Relaxed structures: Fd-3m TiW(100) [bcc (100)] on P3121 Te(10-10)

4 cells of TiW(100) on 3 of Te(10-10), with [011] along [1-210]; the film is strained by −0.4% and −0.5% in the plane and +0.6% along its normal. The learned potential PET-MAD placed the film on the substrate, for up to three pairs of terminations. DFT then relaxed up to 6 Å on each side of the interface, with the rest of the substrate held and the rest of the film rigid, and the same atoms of each slab alone.

The interface (54 Te, 32 Ti and 32 W atoms), relaxed in r2SCAN+rVV10:
118
Lattice="4.4666 0 0 0 17.851 0 0 0 48" pbc="T T F"
Te 2.749 5.838 6.777
Te 2.749 11.788 6.777
Te 2.749 17.738 6.777
Te 1.069 1.902 7.69
Te 1.069 7.852 7.69
Te 1.069 13.802 7.69
Te 2.817 3.876 8.802
Te 2.817 9.826 8.802
Te 2.817 15.777 8.802
Te 0.573 5.936 10.698
Te 0.573 11.886 10.698
Te 0.573 17.837 10.698
Te 3.282 1.983 11.711
Te 3.282 7.934 11.711
Te 3.282 13.884 11.711
Te 0.592 3.967 12.737
Te 0.592 9.917 12.737
Te 0.592 15.868 12.737
Te 2.826 0 14.553
Te 2.826 5.95 14.553
Te 2.826 11.901 14.553
Te 1.048 1.983 15.579
Te 1.048 7.934 15.579
Te 1.048 13.884 15.579
Te 2.826 3.967 16.605
Te 2.826 9.917 16.605
Te 2.826 15.868 16.605
Te 0.592 0 18.421
Te 0.592 5.95 18.421
Te 0.592 11.901 18.421
Te 3.282 1.983 19.447
Te 3.282 7.934 19.447
Te 3.282 13.884 19.447
Te 0.592 3.967 20.474
Te 0.592 9.917 20.474
Te 0.592 15.868 20.474
Te 2.826 0 22.29
Te 2.826 5.95 22.29
Te 2.826 11.901 22.29
Te 1.048 1.983 23.316
Te 1.048 7.934 23.316
Te 1.048 13.884 23.316
Te 2.805 9.95 24.314
Te 2.752 15.956 24.323
Te 3.006 4.216 24.486
Te 0.22 0.928 25.652
Te 4.352 6.603 25.713
Te 2.757 14.511 28.334
Te 2.806 6.17 28.416
Te 2.778 11.015 28.354
Te 2.756 1.484 28.466
Te 0.538 3.82 28.483
Te 0.554 8.579 28.525
Te 0.519 16.95 28.521
Ti 0.526 1.509 30.05
Ti 0.549 6.155 30.025
W 2.773 3.853 30.124
W 2.784 8.458 30.12
Ti 0.539 10.806 30.105
Ti 0.525 14.716 30.102
W 2.754 17.035 30.142
W 2.763 12.765 30.438
W 2.76 1.565 31.623
Ti 0.534 3.838 31.58
W 2.772 6.104 31.636
Ti 0.539 8.357 31.603
Ti 0.525 17.151 31.615
W 2.767 10.537 31.788
W 2.76 14.976 31.805
Ti 0.529 12.76 31.853
W 0.529 1.597 33.186
Ti 2.767 3.828 33.203
W 0.534 6.073 33.189
Ti 2.767 8.281 33.235
Ti 2.759 17.245 33.239
W 0.531 10.498 33.302
Ti 2.761 12.752 33.35
W 0.527 15.018 33.313
Ti 2.761 1.616 34.828
W 0.53 3.831 34.85
Ti 2.763 6.053 34.824
W 0.53 8.276 34.874
Ti 2.762 10.496 34.885
W 0.528 12.758 34.938
Ti 2.76 15.019 34.886
W 0.527 17.244 34.878
Ti 0.528 1.602 36.443
W 2.761 3.833 36.443
Ti 0.528 6.064 36.443
W 2.761 8.296 36.443
Ti 0.528 10.527 36.443
W 2.761 12.759 36.443
Ti 0.528 14.99 36.443
W 2.761 17.221 36.443
W 2.761 1.601 38.02
W 2.761 6.064 38.02
W 2.761 10.527 38.02
W 2.761 14.989 38.02
Ti 0.525 3.833 38.059
Ti 0.525 8.296 38.059
Ti 0.525 12.759 38.059
Ti 0.525 17.221 38.059
W 0.528 1.601 39.635
W 0.528 6.063 39.635
W 0.528 10.526 39.635
W 0.528 14.989 39.635
Ti 2.761 3.832 39.654
Ti 2.761 8.294 39.654
Ti 2.761 12.757 39.654
Ti 2.761 17.22 39.654
W 0.527 3.833 40.995
W 0.527 8.295 40.995
W 0.527 12.758 40.995
W 0.527 17.221 40.995
Ti 2.767 1.603 41.247
Ti 2.767 6.065 41.247
Ti 2.767 10.528 41.247
Ti 2.767 14.991 41.247

The strained slab of Fd-3m TiW(100) [bcc (100)] alone (32 Ti and 32 W atoms), relaxed in r2SCAN+rVV10:
64
Lattice="4.4666 0 0 0 17.851 0 0 0 25.6" pbc="T T F"
Ti 0.509 1.614 7.272
Ti 0.509 6.077 7.272
Ti 0.509 10.54 7.272
Ti 0.509 15.002 7.272
W 2.742 3.844 7.514
W 2.742 8.306 7.514
W 2.742 12.769 7.515
W 2.742 17.232 7.514
W 2.742 1.613 8.844
Ti 0.509 3.845 8.788
W 2.742 6.076 8.844
Ti 0.509 8.307 8.788
W 2.742 10.538 8.844
Ti 0.509 12.77 8.788
W 2.742 15.001 8.844
Ti 0.509 17.233 8.788
W 0.509 1.613 10.408
Ti 2.742 3.844 10.387
W 0.509 6.076 10.408
Ti 2.742 8.307 10.387
W 0.509 10.538 10.408
Ti 2.742 12.77 10.387
W 0.509 15.001 10.408
Ti 2.742 17.233 10.387
Ti 2.742 1.613 12.026
W 0.509 3.845 12.031
Ti 2.742 6.076 12.026
W 0.509 8.307 12.031
Ti 2.742 10.539 12.026
W 0.509 12.77 12.031
Ti 2.742 15.001 12.026
W 0.509 17.233 12.031
Ti 0.508 1.613 13.592
W 2.742 3.845 13.592
Ti 0.508 6.076 13.592
W 2.742 8.307 13.592
Ti 0.508 10.539 13.592
W 2.742 12.77 13.592
Ti 0.508 15.001 13.592
W 2.742 17.233 13.592
W 2.742 1.613 15.168
Ti 0.506 3.845 15.208
W 2.742 6.075 15.168
Ti 0.506 8.307 15.208
W 2.742 10.538 15.168
Ti 0.506 12.77 15.208
W 2.742 15.001 15.168
Ti 0.506 17.233 15.208
W 0.509 1.612 16.783
Ti 2.742 3.843 16.802
W 0.509 6.075 16.783
Ti 2.742 8.306 16.802
W 0.509 10.537 16.783
Ti 2.742 12.769 16.802
W 0.509 15 16.783
Ti 2.742 17.231 16.802
W 0.508 3.844 18.143
W 0.508 8.307 18.143
W 0.508 12.77 18.143
W 0.508 17.232 18.143
Ti 2.748 1.614 18.396
Ti 2.748 6.077 18.396
Ti 2.748 10.54 18.396
Ti 2.748 15.002 18.396
